Relaxed surfaces of Ga3Co20B6 (Fm-3m)

Miller indices refer to the conventional cell with roughly a = 10.4 Å. A slab's termination, or an adsorbate's site, needn't be the most stable one. Unless it was free, the lattice is the bulk crystal's, which may come from another functional.

A (111) slab (12 B, 40 Co and 6 Ga atoms, net moment 55.1 μB), relaxed in r2SCAN with the first 29 atoms held:
58
Lattice="7.366 0 0 -3.683 6.3791 0 0 0 25.174" pbc="T T F"
Ga 0 0 5.313
Ga 0 4.253 5.508
Co -1.218 2.141 5.849
Co 1.218 2.141 5.849
Co -2.438 4.254 5.849
Co 2.438 4.254 5.849
Co -1.22 6.363 5.849
Co 1.22 6.363 5.849
Co 3.683 2.126 6.52
B 2.049 1.183 7.446
B 5.317 1.183 7.446
B 3.683 4.013 7.446
Co 0 1.4 7.855
Co -2.47 5.679 7.855
Co 2.47 5.679 7.855
Co 3.683 -0.001 8.003
Co -1.841 3.19 8.003
Co 1.841 3.19 8.003
Co 1.942 1.121 9.478
Co 5.424 1.121 9.478
Co 3.683 4.137 9.478
Co 0 2.795 9.712
Co -1.263 4.982 9.712
Co 1.263 4.982 9.712
B 3.683 0.246 10.097
B 2.055 3.067 10.097
B 5.311 3.067 10.097
Ga 0 0 10.271
Co 3.683 2.126 10.9
Co 2.418 0.058 11.781
Co 4.947 0.058 11.781
Co 1.26 2.065 11.781
Co 6.106 2.065 11.781
Ga 0 4.253 11.8
Co 2.524 4.255 11.781
Co 4.842 4.255 11.781
Co 0 0 12.673
Ga 3.683 2.126 13.244
B 0 1.892 13.474
B -2.045 5.433 13.474
B 2.045 5.433 13.474
Co -1.286 3.51 13.847
Co 1.286 3.51 13.847
Co 0 5.738 13.847
Co 1.762 1.017 14.075
Co 5.604 1.017 14.075
Co 3.683 4.345 14.075
Co 0 1.931 15.517
Co -2.011 5.414 15.517
Co 2.011 5.414 15.517
Co 3.683 0.666 15.768
Co 2.419 2.856 15.768
Co 4.947 2.856 15.768
Ga 0 4.253 15.991
B 1.69 0.976 16.1
B 5.676 0.976 16.1
B 3.683 4.428 16.1
Co 0 0 16.84

A (111) slab (12 B, 40 Co and 6 Ga atoms, net moment 55 μB), relaxed in r2SCAN with the first 29 atoms held:
58
Lattice="7.366 0 0 -3.683 6.3791 0 0 0 25.174" pbc="T T F"
Co 0 0 5.848
B 1.69 0.976 6.586
B 5.676 0.976 6.586
B 3.683 4.428 6.586
Ga 0 4.253 6.699
Co 3.683 0.666 6.921
Co 2.418 2.857 6.921
Co 4.948 2.857 6.921
Co 0 1.931 7.171
Co -2.01 5.413 7.171
Co 2.01 5.413 7.171
Co 1.756 1.014 8.61
Co 5.61 1.014 8.61
Co 3.683 4.352 8.61
Co -1.284 3.511 8.843
Co 1.284 3.511 8.843
Co 0 5.736 8.843
B 0 1.88 9.222
B -2.055 5.439 9.222
B 2.055 5.439 9.222
Ga 3.683 2.126 9.396
Co 0 0 10.025
Co 2.42 0.061 10.9
Co 4.946 0.061 10.9
Co 1.263 2.066 10.9
Co 6.103 2.066 10.9
Ga 0 4.253 10.9
Co 2.525 4.253 10.9
Co 4.841 4.253 10.9
Co 3.683 2.126 11.778
Ga 0 0 12.398
B 3.683 0.236 12.574
B 2.046 3.071 12.574
B 5.32 3.071 12.574
Co 0 2.796 12.958
Co -1.262 4.981 12.958
Co 1.262 4.981 12.958
Co 1.979 1.143 13.245
Co 5.387 1.143 13.245
Co 3.683 4.093 13.245
Co -1.825 3.199 14.691
Co 1.825 3.199 14.691
Co 0 6.36 14.691
Co 0 1.399 14.824
Co -2.471 5.679 14.824
Co 2.471 5.679 14.824
B 2.053 1.185 15.254
B 5.313 1.185 15.254
B 3.683 4.008 15.254
Co 3.683 2.126 16.164
Co -1.216 2.141 16.84
Co 1.216 2.141 16.84
Co -2.437 4.255 16.84
Co 2.437 4.255 16.84
Co -1.221 6.362 16.84
Co 1.221 6.362 16.84
Ga 0 4.253 17.181
Ga 0 0 17.371

A (111) slab with O added as an adsorbate (12 B, 40 Co, 6 Ga and 1 O atoms, net moment 55.1 μB), relaxed in r2SCAN with the first 29 atoms held:
59
Lattice="7.366 0 0 -3.683 6.3791 0 0 0 25.174" pbc="T T F"
Ga 0 0 5.313
Ga 0 4.253 5.508
Co -1.218 2.141 5.849
Co 1.218 2.141 5.849
Co -2.438 4.254 5.849
Co 2.438 4.254 5.849
Co -1.22 6.363 5.849
Co 1.22 6.363 5.849
Co 3.683 2.126 6.52
B 2.049 1.183 7.446
B 5.317 1.183 7.446
B 3.683 4.013 7.446
Co 0 1.4 7.855
Co -2.47 5.679 7.855
Co 2.47 5.679 7.855
Co 3.683 -0.001 8.003
Co -1.841 3.19 8.003
Co 1.841 3.19 8.003
Co 1.942 1.121 9.478
Co 5.424 1.121 9.478
Co 3.683 4.137 9.478
Co 0 2.795 9.712
Co -1.263 4.982 9.712
Co 1.263 4.982 9.712
B 3.683 0.246 10.097
B 2.055 3.067 10.097
B 5.311 3.067 10.097
Ga 0 0 10.271
Co 3.683 2.126 10.9
Co 2.423 0.061 11.779
Co 4.95 0.065 11.788
Co 1.257 2.067 11.777
Co 6.102 2.06 11.788
Ga -0.008 4.258 11.794
Co 2.522 4.257 11.777
Co 4.842 4.25 11.779
Co 0 0 12.688
Ga 3.695 2.119 13.24
B -0.003 1.896 13.455
B -2.034 5.427 13.451
B 2.04 5.433 13.455
Co 1.271 3.519 13.829
Co -1.289 3.498 13.854
Co 0.01 5.746 13.854
Co 1.767 1.015 14.067
Co 3.687 4.341 14.067
Co 5.606 1.016 14.151
Co -0.008 1.935 15.5
Co -1.98 5.396 15.492
Co 2.003 5.419 15.5
Co 3.595 0.675 15.798
Co 2.329 2.908 15.761
Co 4.896 2.929 15.798
Ga 0.013 4.245 16.002
B 1.611 0.981 16.083
B 3.639 4.493 16.083
B 5.763 0.926 16.411
Co -3.589 6.325 16.911
O 4.78 1.493 17.149
